Relaxed crystal structures

S (Pnnm), relaxed in r2SCAN+D4:
{"group": "Pnnm", "cell": {"a": 4.669, "b": 9.145, "c": 14.652}, "sites": [["S", "4e", 0, 0, 0.2259], ["S", "4g", 0.235, 0.2771, 0], ["S", "8h", 0.0107, 0.682, 0.1137], ["S", "8h", 0.241, 0.8683, 0.1418]]}

S (R-3), relaxed in r2SCAN+D4:
{"group": "R-3", "cell": {"a": 10.761, "c": 4.232}, "sites": [["S", "18f", 0.1485, 0.1909, 0.1046]]}

S (R-3), relaxed in HSE06+D3:
{"group": "R-3", "cell": {"a": 10.61, "c": 4.132}, "sites": [["S", "18f", 0.1487, 0.192, 0.1073]]}

S (P3221), relaxed in r2SCAN+D4:
{"group": "P3_221", "cell": {"a": 7.608, "c": 4.369}, "sites": [["S", "6c", 0.2334, 0.5478, 0.0752], ["S", "3b", 0.8884, 0, "1/6"]]}

S (P3121), relaxed in r2SCAN+D4:
{"group": "P3_121", "cell": {"a": 4.47, "c": 4.395}, "sites": [["S", "3a", 0.1887, 0, "1/3"]]}

S (R-3), relaxed in r2SCAN+D4:
{"group": "R-3", "cell": {"a": 15.323, "c": 4.401}, "sites": [["S", "18f", 0.1401, 0.0608, 0.1008], ["S", "18f", 0.3965, 0.0351, -0.0959]]}

S (C2/c), relaxed in r2SCAN+D4:
{"group": "C2/c", "cell": {"a": 4.387, "b": 15.991, "c": 4.509, "beta": 100.18}, "sites": [["S", "4e", 0, 0.1759, 0.25], ["S", "8f", 0.6968, 0.0973, 0.414]]}

S (P2/c), relaxed in r2SCAN+D4:
{"group": "P2/c", "cell": {"a": 4.386, "b": 4.451, "c": 7.781, "beta": 100.06}, "sites": [["S", "2e", 0, 0.099, 0.25], ["S", "4g", 0.3043, 0.3805, 0.1542]]}

S (Pa-3), relaxed in r2SCAN+D4:
{"group": "Pa-3", "cell": {"a": 8.414}, "sites": [["S", "24d", 0.2115, -0.0603, -0.0616]]}

S (P21/c), relaxed in r2SCAN+D4:
{"group": "P2_1/c", "cell": {"a": 8.474, "b": 8.377, "c": 8.4, "beta": 92.49}, "sites": [["S", "4e", 0.2081, -0.0787, -0.0367], ["S", "4e", -0.0363, 0.2207, -0.0579], ["S", "4e", -0.0843, -0.0638, 0.1985], ["S", "4e", 0.7134, 0.5339, 0.0785], ["S", "4e", 0.4139, 0.2946, 0.0478], ["S", "4e", 0.4536, 0.5751, -0.2137]]}

S (I41/acd), relaxed in r2SCAN+D4:
{"group": "I4_1/acd", "origin": 2, "cell": {"a": 9.641, "c": 4.543}, "sites": [["S", "16f", 0.1613, 0.4113, 0.125]]}
